Trigonal Sr2PtZn3 from first principles

Sr2PtZn3 was modelled from Sr2PtPd3 (R-3m; itself a constructed crystal) by replacing Pd by Zn.

The geometry is from r2SCAN (500 eV cutoff) under symmetry constraints. Values from the hybrid HSE06 follow a separate relaxation.

Computing times, on virtual CPUs of a shared AMD EPYC server
Method | k-points | One run
r2SCAN | 9×9×9 | 51 s on 1 CPU
r2SCAN+SOC | 9×9×9 | 51 s on 2 CPUs
HSE06 | 7×7×7 | 38 s on 6 CPUs
One run is the wall time to compute the 6-atom cell from scratch, at fixed geometry with those k-points, plus any analysis of its bands, orbitals and charges, which differs between methods.

A machine-learned potential finds that this structure, once disturbed, distorts and gains at least 25 meV per atom. The plasma energy is the unscreened one, from the bands' slopes on the Fermi surface, which was sampled on a fine grid of its own, and not on the k-mesh. It is not the plasmon's energy, which is shifted by transitions between bands. Among metals that have been measured, Drude fits to optical data mostly come within 10% of such values for simple and noble metals. They are up to about 40% lower for transition metals and their compounds, and lower still for strongly correlated ones. The mean over directions is a root mean square. Spin-orbit coupling can matter with Pt: in tests on metals with 5d elements, it lowered the plasma energy by 5% typically and 17% at most. The product ρλ of resistivity and mean free path follows from the Fermi surface alone, which was sampled on a fine grid of its own, and not on the k-mesh. It assumes one mean free path λ for all electrons, and gives neither ρ nor λ by itself. The smaller it is, the less resistivity a thin film's or wire's surfaces add. As a guide to real films it is rough: among metals that have been measured, fits to resistivity against thickness match it for some, and are larger for most, at times tenfold. The mean over directions is a harmonic one. Spin-orbit coupling can matter with Pt: in tests on W and Pt, it raised ρλ by 10 to 25%. HSE06 tends to make a metal's bands too wide and its moments too large, so a GGA is often nearer to measurement.

Trigonal, R-3m (No. 166, hexagonal axes), with a = 5.582 Å, c = 14.052 Å
Sr 6c (0, 0, 0.3731)
Zn 9d (0, 1/2, 1/2)
Pt 3a (0, 0, 0)

Property | r2SCAN | HSE06
Formation energy (eV/atom) | −0.398 | −0.374
Volume per atom (Å³) | 21.06 | 21.77
Drude plasma energy (mean over directions), in eV | 5.31 | n/a
Resistivity times mean free path, ρλ (mean over directions), in 10⁻¹⁶ Ω m² | 11.4 | n/a

It has no band gap in r2SCAN. It has none in HSE06 either.

At 0 K, PBEsol in a DFT program finds no imaginary vibration at the zone centre, though the machine-learned potential MACE-MPA-0 finds a vibration that is very soft or unstable.